Relaxed structures: F-43m CdTe(110) on I41/amd CaCrO4(100)

3 cells of CdTe(110) on 2 of CaCrO4(100), with [001] along [001]; the film is strained by +4.2% and −4.2% in the plane and +0.5% along its normal. The learned potential PET-MAD placed the film on the substrate, for up to three pairs of terminations. DFT then relaxed up to 6 Å on each side of the interface, with the rest of the substrate held and the rest of the film rigid, and the same atoms of each slab alone.

The interface (20 Ca, 30 Cd, 20 Cr, 80 O and 30 Te atoms), relaxed in r2SCAN+rVV10:
180
Lattice="6.2562 0 0 0 14.4345 0 0 0 53.76" pbc="T T F"
O 2.572 3.602 6.951
O 2.122 7.202 6.95
O 2.572 10.819 6.951
O 2.122 14.42 6.95
O 4.175 1.289 8.125
O 0.521 2.297 8.128
O 0.517 4.896 8.138
O 4.177 5.907 8.141
O 4.175 8.507 8.125
O 0.521 9.514 8.128
O 0.517 12.114 8.138
O 4.177 13.124 8.141
Cr 1.538 3.598 8.181
Cr 3.156 7.206 8.18
Cr 1.538 10.815 8.181
Cr 3.156 14.424 8.18
Ca 4.638 3.598 8.301
Ca 0.053 7.207 8.3
Ca 4.638 10.815 8.301
Ca 0.053 14.424 8.3
O 2.506 3.594 9.521
O 2.188 7.212 9.52
O 2.506 10.811 9.521
O 2.188 14.43 9.52
O 5.704 0.003 10.529
O 5.249 3.6 10.529
O 5.704 7.22 10.529
O 5.249 10.817 10.529
Cr 4.701 -0.001 11.828
O 3.702 1.297 11.832
O 0.99 2.306 11.839
Ca 3.116 3.607 11.808
Cr 6.25 3.605 11.829
O 0.987 4.906 11.829
O 3.708 5.914 11.828
Ca 1.578 7.215 11.806
Cr 4.701 7.216 11.828
O 3.702 8.514 11.832
O 0.99 9.523 11.839
Ca 3.116 10.824 11.808
Cr 6.25 10.822 11.829
O 0.987 12.124 11.829
O 3.708 13.132 11.828
Ca 1.578 14.433 11.806
O 5.702 0 13.122
O 5.247 3.609 13.122
O 5.702 7.217 13.122
O 5.247 10.826 13.122
O 2.119 0 14.112
O 2.574 3.609 14.112
O 2.119 7.217 14.112
O 2.574 10.826 14.112
Ca 0 0 15.421
Cr 3.128 0 15.421
O 4.138 1.309 15.421
O 0.554 2.299 15.421
Cr 1.564 3.609 15.421
Ca 4.692 3.609 15.421
O 0.554 4.918 15.421
O 4.138 5.908 15.421
Ca 0 7.217 15.421
Cr 3.128 7.217 15.421
O 4.138 8.527 15.421
O 0.554 9.516 15.421
Cr 1.564 10.826 15.421
Ca 4.692 10.826 15.421
O 0.554 12.135 15.421
O 4.138 13.125 15.421
O 2.119 0 16.731
O 2.574 3.609 16.731
O 2.119 7.217 16.731
O 2.574 10.826 16.731
O 5.702 0 17.721
O 5.247 3.609 17.721
O 5.702 7.217 17.721
O 5.247 10.826 17.721
Ca 1.573 0.003 19.019
Cr 4.707 0.003 19.024
O 3.708 1.301 19.029
O 1.001 2.308 19.01
Ca 3.121 3.616 19.035
Cr 6.252 3.603 19.013
O 0.986 4.906 19.02
O 3.687 5.918 19.002
Ca 1.55 7.22 19.015
Cr 4.683 7.22 19.006
O 3.688 8.522 18.998
O 0.986 9.534 19.024
Ca 3.121 10.824 19.034
Cr 6.252 10.837 19.013
O 1 12.132 19.006
O 3.707 13.139 19.033
O 5.714 0.004 20.322
O 5.249 3.591 20.312
O 5.672 7.222 20.31
O 5.248 10.854 20.312
O 2.108 0.016 21.329
O 2.549 3.657 21.343
O 2.085 7.231 21.276
O 2.548 10.808 21.343
O 4.193 1.311 22.547
O 4.191 13.156 22.548
Ca 0.066 0.017 22.608
Cr 3.184 0.017 22.571
Ca 4.669 3.632 22.558
O 0.478 4.921 22.617
O 4.113 5.925 22.574
Cr 3.105 7.233 22.568
Ca 6.25 7.234 22.591
O 4.112 8.543 22.569
O 0.48 9.546 22.623
Ca 4.67 10.836 22.558
O 0.616 2.325 22.681
Cr 1.55 3.674 22.651
Cr 1.551 10.794 22.651
O 0.615 12.142 22.678
O 2.284 0.019 23.946
O 2.546 3.789 23.945
O 2.122 7.236 23.852
O 2.549 10.683 23.945
Te 5.041 2.389 25.668
Te 4.985 7.249 25.684
Te 5.043 12.108 25.668
Cd 3.547 4.803 25.936
Cd 3.549 9.694 25.941
Cd 3.503 0.031 25.993
Cd 0.203 7.249 28.039
Te 1.709 0.033 28.113
Cd 0.221 2.455 28.06
Te 1.74 4.85 28.067
Te 1.739 9.649 28.069
Cd 0.221 12.045 28.06
Cd 3.362 0.032 30.391
Te 4.881 2.438 30.39
Cd 3.362 4.844 30.391
Te 4.881 7.249 30.39
Cd 3.362 9.655 30.391
Te 4.881 12.061 30.39
Te 1.753 0.032 32.709
Cd 0.234 2.438 32.71
Te 1.753 4.844 32.709
Cd 0.234 7.249 32.71
Te 1.753 9.655 32.709
Cd 0.234 12.061 32.71
Cd 3.362 0.032 35.03
Te 4.881 2.438 35.029
Cd 3.362 4.844 35.03
Te 4.881 7.249 35.029
Cd 3.362 9.655 35.03
Te 4.881 12.061 35.029
Te 1.753 0.032 37.348
Cd 0.234 2.438 37.35
Te 1.753 4.844 37.348
Cd 0.234 7.249 37.35
Te 1.753 9.655 37.348
Cd 0.234 12.061 37.35
Cd 3.362 0.032 39.669
Te 4.881 2.438 39.668
Cd 3.362 4.844 39.669
Te 4.881 7.249 39.668
Cd 3.362 9.655 39.669
Te 4.881 12.061 39.668
Te 1.753 0.032 41.988
Cd 0.234 2.438 41.989
Te 1.753 4.844 41.988
Cd 0.234 7.249 41.989
Te 1.753 9.655 41.988
Cd 0.234 12.061 41.989
Te 4.835 2.451 44.269
Te 4.835 7.262 44.269
Te 4.835 12.074 44.269
Cd 3.304 0.046 44.386
Cd 3.304 4.858 44.386
Cd 3.304 9.669 44.386
Cd 0.706 2.457 46.06
Cd 0.706 7.268 46.06
Cd 0.706 12.08 46.06
Te 1.916 0.05 46.828
Te 1.916 4.862 46.828
Te 1.916 9.673 46.828

The strained slab of F-43m CdTe(110) alone (30 Cd and 30 Te atoms), relaxed in r2SCAN+rVV10:
60
Lattice="6.2562 0 0 0 14.4345 0 0 0 34.56" pbc="T T F"
Te 5.058 2.452 6.641
Te 5.056 7.263 6.641
Te 5.058 12.075 6.639
Cd 3.848 0.048 7.41
Cd 3.848 4.858 7.409
Cd 3.847 9.671 7.409
Cd 0.184 2.449 9.083
Cd 0.184 7.26 9.083
Cd 0.184 12.071 9.083
Te 1.714 0.041 9.2
Te 1.715 4.853 9.2
Te 1.716 9.664 9.2
Cd 3.374 0.029 11.484
Te 4.893 2.434 11.483
Cd 3.374 4.84 11.484
Te 4.893 7.246 11.483
Cd 3.374 9.652 11.484
Te 4.893 12.057 11.483
Te 1.764 0.029 13.802
Cd 0.246 2.434 13.803
Te 1.764 4.84 13.802
Cd 0.246 7.246 13.803
Te 1.764 9.652 13.802
Cd 0.246 12.057 13.803
Cd 3.374 0.029 16.123
Te 4.893 2.434 16.122
Cd 3.374 4.84 16.123
Te 4.893 7.246 16.122
Cd 3.374 9.652 16.123
Te 4.893 12.057 16.122
Te 1.764 0.029 18.442
Cd 0.246 2.434 18.443
Te 1.764 4.84 18.442
Cd 0.246 7.246 18.443
Te 1.764 9.652 18.442
Cd 0.246 12.057 18.443
Cd 3.374 0.029 20.762
Te 4.893 2.434 20.761
Cd 3.374 4.84 20.762
Te 4.893 7.246 20.761
Cd 3.374 9.652 20.762
Te 4.893 12.057 20.761
Te 1.764 0.029 23.081
Cd 0.246 2.434 23.082
Te 1.764 4.84 23.081
Cd 0.246 7.246 23.082
Te 1.764 9.652 23.081
Cd 0.246 12.057 23.082
Te 4.847 2.447 25.362
Te 4.847 7.259 25.362
Te 4.847 12.07 25.362
Cd 3.316 0.043 25.479
Cd 3.316 4.854 25.479
Cd 3.316 9.666 25.479
Cd 0.718 2.453 27.154
Cd 0.718 7.265 27.154
Cd 0.718 12.076 27.154
Te 1.928 0.047 27.921
Te 1.928 4.858 27.921
Te 1.928 9.67 27.921
